Relaxed structures: Fm-3m Rh(100) on P2/c GdTaO4(001)

4 cells of Rh(100) on 1 of GdTaO4(001), with [01-1] along [100]; the film is strained by +1.8% and −4.2% in the plane and +1.1% along its normal. The learned potential PET-MAD placed the film on the substrate, for up to three pairs of terminations. DFT then relaxed up to 6 Å on each side of the interface, with the rest of the substrate held and the rest of the film rigid, and the same atoms of each slab alone.

The interface (7 Gd, 28 O, 28 Rh and 7 Ta atoms), relaxed in r2SCAN+rVV10:
70
Lattice="5.141 0 0 0 5.4617 0 0 0 44.8" pbc="T T F"
O 0.25 2.74 6.942
O 3.376 5.14 7.125
Gd 1.882 1.294 8.042
Ta 4.482 3.945 7.99
O 0.667 5.08 8.739
O 3.162 2.975 9.079
O 0.49 2.45 9.546
O 3.096 0.409 9.809
Ta 4.282 1.624 10.634
Gd 1.693 4.163 10.624
O 0.291 0.396 11.432
O 2.929 2.407 11.849
O 0.17 3.023 12.052
O 2.782 5.005 12.475
Gd 1.393 1.283 13.257
Ta 3.963 3.785 13.257
O 0.004 5.005 14.04
O 2.629 3.068 14.535
O 4.988 2.394 14.624
O 2.472 0.457 15.119
Ta 3.654 1.676 15.902
Gd 1.083 4.179 15.902
O 4.835 0.457 16.684
O 2.32 2.394 17.18
O 4.678 3.068 17.269
O 2.163 5.005 17.764
Gd 0.774 1.283 18.547
Ta 3.344 3.785 18.547
O 4.526 5.005 19.329
O 2.006 3.037 19.782
O 4.38 2.418 19.963
O 1.869 0.416 20.419
Ta 3.028 1.649 21.19
Gd 0.465 4.152 21.209
O 4.206 0.428 21.978
O 1.708 2.442 22.357
O 4.122 3.01 22.739
O 1.479 4.947 23.157
Gd 0.239 1.25 23.84
Ta 2.769 3.809 23.898
O 3.917 5.162 24.545
O 2 2.353 24.901
Rh 3.397 2.371 26.487
Rh 3.329 5.073 26.495
Rh 0.754 2.382 26.588
Rh 0.78 5.114 26.63
Rh 2.067 0.983 28.438
Rh 4.633 1.028 28.43
Rh 4.624 3.725 28.426
Rh 2.071 3.751 28.449
Rh 3.341 2.371 30.336
Rh 0.778 5.102 30.343
Rh 3.351 5.105 30.347
Rh 0.77 2.371 30.353
Rh 2.057 1.006 32.258
Rh 4.628 1.006 32.258
Rh 2.057 3.737 32.258
Rh 4.628 3.737 32.258
Rh 0.773 2.372 34.172
Rh 3.343 2.372 34.172
Rh 0.773 5.102 34.172
Rh 3.343 5.102 34.172
Rh 2.059 1.004 36.077
Rh 4.63 1.004 36.077
Rh 2.059 3.734 36.077
Rh 4.63 3.734 36.077
Rh 0.777 2.368 37.921
Rh 3.348 2.368 37.921
Rh 0.777 5.099 37.921
Rh 3.348 5.099 37.921

The slab of P2/c GdTaO4(001) alone (7 Gd, 28 O and 7 Ta atoms), relaxed in r2SCAN+rVV10:
42
Lattice="5.141 0 0 0 5.4617 0 0 0 32" pbc="T T F"
O 0.25 2.74 7.04
O 3.376 5.14 7.223
Gd 1.882 1.294 8.14
Ta 4.482 3.945 8.087
O 0.667 5.08 8.836
O 3.162 2.975 9.177
O 0.49 2.45 9.643
O 3.096 0.409 9.907
Ta 4.282 1.624 10.732
Gd 1.693 4.163 10.722
O 0.291 0.396 11.53
O 2.929 2.407 11.946
O 0.17 3.023 12.15
O 2.782 5.005 12.572
Gd 1.393 1.283 13.355
Ta 3.963 3.785 13.355
O 0.004 5.005 14.137
O 2.629 3.068 14.633
O 4.988 2.394 14.722
O 2.472 0.457 15.217
Ta 3.654 1.676 16
Gd 1.083 4.179 16
O 4.835 0.457 16.782
O 2.32 2.394 17.277
O 4.678 3.068 17.367
O 2.163 5.005 17.862
Gd 0.774 1.283 18.644
Ta 3.344 3.785 18.644
O 4.526 5.005 19.427
O 2.006 3.034 19.869
O 4.38 2.409 20.069
O 1.888 0.408 20.497
Ta 3.029 1.643 21.292
Gd 0.467 4.165 21.302
O 4.193 0.416 22.133
O 1.689 2.463 22.401
O 4.149 2.977 22.832
O 1.492 5.084 23.213
Gd 0.267 1.294 23.946
Ta 2.816 3.925 23.929
O 3.934 5.092 24.811
O 1.953 2.722 25.003

The strained slab of Fm-3m Rh(100) alone (28 Rh atoms), relaxed in r2SCAN+rVV10:
28
Lattice="5.141 0 0 0 5.4617 0 0 0 25.6" pbc="T T F"
Rh 0.791 2.383 7.138
Rh 3.361 2.384 7.137
Rh 0.791 5.115 7.137
Rh 3.361 5.114 7.137
Rh 2.072 1.018 8.982
Rh 4.642 1.019 8.982
Rh 2.072 3.749 8.981
Rh 4.642 3.75 8.982
Rh 0.785 2.386 10.889
Rh 3.356 2.385 10.889
Rh 0.786 5.116 10.888
Rh 3.356 5.117 10.889
Rh 2.071 1.021 12.801
Rh 4.641 1.021 12.801
Rh 2.071 3.752 12.801
Rh 4.641 3.752 12.801
Rh 0.786 2.387 14.714
Rh 3.357 2.387 14.714
Rh 0.786 5.118 14.714
Rh 3.357 5.118 14.714
Rh 2.073 1.019 16.62
Rh 4.643 1.019 16.62
Rh 2.073 3.75 16.62
Rh 4.643 3.75 16.62
Rh 0.791 2.384 18.463
Rh 3.362 2.384 18.463
Rh 0.791 5.115 18.463
Rh 3.362 5.115 18.463
